Relaxed structures from a DFT study of an ordered monolayer of the thiol C2H6S (R-SH → RS* + H*, R = ethyl, H* on a surface anion) on bare monoclinic ZrO2(-111)

They can include metastable forms, forms that only their symmetry keeps from distorting, and reference structures, such as a clean host or a free molecule. Many lattices were held, and may come from another functional. Learned potentials proposed many of the starting structures, and made any amorphous part.

A slab (4 C, 12 H, 24 O, 2 S and 12 Zr atoms), relaxed in rev-vdW-DF2 with the first 12 atoms held:
54
Lattice="6.3199 3.705 0 -5.6504 3.705 0 0 0 30" pbc="T T F"
O -3.968 3.232 1
O 5.032 4.147 1.446
O -1.214 4.237 1.537
Zr -2.443 2.347 1.899
O 2.582 4.364 1.927
O 1.8 2.027 2.142
Zr 3.832 2.599 2.155
Zr 0.589 0.353 2.428
Zr 0.657 3.833 2.431
O 0.226 5.848 2.948
O -0.562 2.257 3.149
O -3.377 3.098 3.498
O 3.757 2.94 4.147
O 1.04 3.901 4.525
O 0.248 0.31 4.744
Zr -0.106 5.772 5.066
Zr -0.271 2.294 5.332
O -1.388 4.167 5.294
Zr -3.367 3.556 5.516
O -2.236 1.722 5.565
Zr 2.792 3.857 5.779
O 1.808 1.86 6.108
O 1.646 5.688 6.304
O 4.574 3.007 6.651
O -0.268 2.639 7.4
O -3.05 3.598 7.724
O 2.445 3.735 7.891
Zr 1.487 1.736 8.276
Zr 4.532 3.284 8.637
Zr 2.051 5.708 8.568
O -5.396 3.837 8.745
O 0.037 5.144 8.697
Zr -1.262 3.572 8.976
O -2.247 1.578 9.22
O -2.372 5.459 9.361
O 0.498 2.676 9.934
H 0.998 3.347 10.469
S 1.865 5.431 11.173
H -0.477 6.088 11.182
H -0.022 0.065 11.343
H -3.083 3.249 11.44
S -1.843 3.86 11.719
C 0.436 6.452 11.691
H -1.096 1.599 11.805
C -1.245 2.358 12.582
H 0.83 3.032 12.743
H -2.069 2.03 13.233
C 0.224 6.415 13.198
C 0.029 2.614 13.373
H 5.026 3.353 13.486
H 0.001 5.396 13.538
H 1.125 6.761 13.728
H 0.397 1.668 13.799
H -0.149 3.31 14.206

A slab (4 C, 12 H, 24 O, 2 S and 12 Zr atoms), relaxed in rev-vdW-DF2 with the first 12 atoms held:
54
Lattice="6.3199 3.705 0 -5.6504 3.705 0 0 0 30" pbc="T T F"
O -3.968 3.232 1
O 5.032 4.147 1.446
O -1.214 4.237 1.537
Zr -2.443 2.347 1.899
O 2.582 4.364 1.927
O 1.8 2.027 2.142
Zr 3.832 2.599 2.155
Zr 0.589 0.353 2.428
Zr 0.657 3.833 2.431
O 0.226 5.848 2.948
O -0.562 2.257 3.149
O -3.377 3.098 3.498
O 3.765 2.961 4.148
O 1.054 3.921 4.53
O 0.241 0.308 4.753
Zr -0.106 5.775 5.066
O -1.403 4.167 5.212
Zr -0.278 2.313 5.331
Zr -3.367 3.576 5.508
O -2.228 1.721 5.608
Zr 2.803 3.846 5.799
O 1.784 1.877 6.093
O 1.651 5.695 6.344
O 4.542 2.899 6.673
O -0.224 2.814 7.373
O -3.036 3.674 7.661
O 2.421 3.734 7.913
Zr 1.489 1.786 8.265
Zr 2.069 5.767 8.509
O 0.245 0.169 8.61
Zr 4.549 3.28 8.677
O -2.197 1.572 8.95
Zr -1.309 3.6 8.965
O 0.147 5.168 8.992
O -2.364 5.455 9.349
O 0.365 2.613 9.988
H 0.082 1.91 10.605
S -3.112 2.882 10.92
S 4.822 3.618 11.544
H 2.399 1.431 11.772
H -0.965 4.929 11.841
H 3.512 3.601 11.889
H 0.691 5.556 11.853
H 0.871 0.571 12.024
C -3.686 4.173 12.088
C -0.322 5.72 12.256
C -3.288 3.799 13.513
H -2.2 3.667 13.6
H -3.752 2.846 13.81
C -0.334 5.742 13.778
H -3.605 4.575 14.231
H 0.029 4.78 14.176
H -1.349 5.908 14.169
H 0.312 6.542 14.168

A slab (4 C, 12 H, 24 O, 2 S and 12 Zr atoms), relaxed in rev-vdW-DF2 with the first 12 atoms held:
54
Lattice="6.3199 3.705 0 -5.6504 3.705 0 0 0 30" pbc="T T F"
O -3.968 3.232 1
O 5.032 4.147 1.446
O -1.214 4.237 1.537
Zr -2.443 2.347 1.899
O 2.582 4.364 1.927
O 1.8 2.027 2.142
Zr 3.832 2.599 2.155
Zr 0.589 0.353 2.428
Zr 0.657 3.833 2.431
O 0.226 5.848 2.948
O -0.562 2.257 3.149
O -3.377 3.098 3.498
O 3.763 2.96 4.142
O 1.044 3.905 4.523
O 0.248 0.315 4.748
Zr -0.102 5.775 5.063
Zr -0.269 2.306 5.335
O -1.393 4.167 5.256
Zr -3.364 3.559 5.513
O -2.222 1.724 5.594
Zr 2.792 3.866 5.777
O 1.813 1.868 6.099
O 1.652 5.691 6.301
O 4.547 2.965 6.644
O -0.229 2.736 7.397
O -3.015 3.603 7.718
O 2.463 3.758 7.901
Zr 1.525 1.75 8.25
O 0.228 0.161 8.534
Zr 4.545 3.293 8.62
Zr 2.063 5.743 8.585
O 0.082 5.136 8.757
Zr -1.253 3.579 8.989
O -2.245 1.576 9.27
O -2.339 5.458 9.336
O 0.503 2.587 9.941
H 0.385 1.936 10.663
S 1.746 6.514 11.077
H 0.011 4.983 11.494
H 3.448 2.466 11.701
S -1.007 4.091 11.789
H 3.697 5.35 11.902
H 2.228 4.365 12.073
C 2.64 5.378 12.214
H -3.171 4.842 12.347
C -2.189 5.337 12.416
C 2.498 5.806 13.67
H -3.451 3.125 13.827
C -1.865 5.791 13.832
H -0.915 6.346 13.864
H 1.444 5.778 13.989
H 2.988 2.75 14.204
H 3.074 5.136 14.329
H -1.785 4.935 14.52

A slab (2 C, 6 H, 24 O, 1 S and 12 Zr atoms), relaxed in rev-vdW-DF2 with the first 12 atoms held:
45
Lattice="6.3199 3.705 0 -5.6504 3.705 0 0 0 30" pbc="T T F"
O -3.968 3.232 1
O 5.032 4.147 1.446
O -1.214 4.237 1.537
Zr -2.443 2.347 1.899
O 2.582 4.364 1.927
O 1.8 2.027 2.142
Zr 3.832 2.599 2.155
Zr 0.589 0.353 2.428
Zr 0.657 3.833 2.431
O 0.226 5.848 2.948
O -0.562 2.257 3.149
O -3.377 3.098 3.498
O 3.765 2.958 4.146
O 1.051 3.917 4.527
O 0.243 0.31 4.753
Zr -0.097 5.772 5.054
O -1.399 4.167 5.226
Zr -0.279 2.311 5.341
Zr -3.367 3.572 5.515
O -2.229 1.719 5.606
Zr 2.788 3.857 5.789
O 1.788 1.874 6.101
O 1.65 5.698 6.337
O 4.548 2.916 6.65
O -0.227 2.792 7.387
O -3.024 3.66 7.68
O 2.431 3.738 7.897
Zr 1.495 1.786 8.276
O 0.262 0.161 8.632
Zr 4.568 3.262 8.61
Zr 2.093 5.755 8.557
O -2.161 1.53 8.994
Zr -1.308 3.595 8.996
O 0.146 5.169 8.974
O -2.345 5.481 9.364
O 0.381 2.63 9.978
H 0.123 1.963 10.641
S -3.13 2.846 10.92
H 6.02 3.817 11.301
H 1.927 1.408 11.527
C -3.897 4.126 11.983
C -5.376 3.853 12.244
H 0.803 6.582 12.733
H -0.172 0.924 12.888
H -3.339 4.11 12.932

A slab (2 C, 6 H, 24 O, 1 S and 12 Zr atoms), relaxed in rev-vdW-DF2 with the first 12 atoms held:
45
Lattice="6.3199 3.705 0 -5.6504 3.705 0 0 0 30" pbc="T T F"
O -3.968 3.232 1
O 5.032 4.147 1.446
O -1.214 4.237 1.537
Zr -2.443 2.347 1.899
O 2.582 4.364 1.927
O 1.8 2.027 2.142
Zr 3.832 2.599 2.155
Zr 0.589 0.353 2.428
Zr 0.657 3.833 2.431
O 0.226 5.848 2.948
O -0.562 2.257 3.149
O -3.377 3.098 3.498
O 3.761 2.959 4.148
O 1.043 3.9 4.52
O 0.248 0.312 4.744
Zr -0.108 5.77 5.068
Zr -0.268 2.296 5.305
O -1.397 4.17 5.261
Zr -3.373 3.56 5.521
O -2.224 1.725 5.595
Zr 2.791 3.862 5.79
O 1.801 1.869 6.12
O 1.646 5.682 6.297
O 4.559 2.978 6.666
O -0.228 2.746 7.36
O -3.043 3.621 7.708
O 2.466 3.751 7.919
Zr 1.512 1.763 8.301
Zr 4.546 3.297 8.65
Zr 2.067 5.732 8.606
O 0.244 0.184 8.652
O 0.062 5.185 8.742
Zr -1.232 3.567 8.889
O -2.211 1.635 9.197
O -2.348 5.434 9.389
O 0.43 2.698 9.947
H 0.947 3.37 10.485
S 1.652 5.391 11.124
H -2.443 3.675 11.326
H 3.963 4.828 11.599
C 3.204 5.447 12.1
C -2.598 3.16 12.294
H -1.639 3.164 12.838
H -3.321 3.783 12.842
H 2.979 4.987 13.074

A slab (2 C, 6 H, 24 O, 1 S and 12 Zr atoms), relaxed in rev-vdW-DF2 with the first 12 atoms held:
45
Lattice="6.3199 3.705 0 -5.6504 3.705 0 0 0 30" pbc="T T F"
O -3.968 3.232 1
O 5.032 4.147 1.446
O -1.214 4.237 1.537
Zr -2.443 2.347 1.899
O 2.582 4.364 1.927
O 1.8 2.027 2.142
Zr 3.832 2.599 2.155
Zr 0.589 0.353 2.428
Zr 0.657 3.833 2.431
O 0.226 5.848 2.948
O -0.562 2.257 3.149
O -3.377 3.098 3.498
O 3.768 2.969 4.14
O 1.051 3.921 4.525
O 0.243 0.314 4.755
Zr -0.097 5.775 5.052
O -1.401 4.166 5.197
Zr -0.28 2.319 5.345
Zr -3.365 3.583 5.515
O -2.218 1.722 5.627
Zr 2.791 3.859 5.779
O 1.784 1.887 6.096
O 1.657 5.699 6.33
O 4.518 2.881 6.639
O -0.212 2.866 7.4
O -2.981 3.669 7.667
O 2.448 3.764 7.892
Zr 1.514 1.796 8.266
O 0.236 0.188 8.382
Zr 2.089 5.785 8.524
Zr 4.574 3.293 8.592
O -2.165 1.551 9.049
Zr -1.295 3.586 9.01
O 0.174 5.223 9.048
O -2.326 5.483 9.337
O 0.417 2.604 9.978
H 0.411 1.985 10.734
H 2.279 4.643 10.839
S -3.433 3.345 10.863
H 4.705 4.705 11.561
C 2.639 5.374 11.595
C 3.88 4.821 12.283
H 1.804 5.48 12.305
H 3.671 3.835 12.73
H -2.098 1.797 13.077
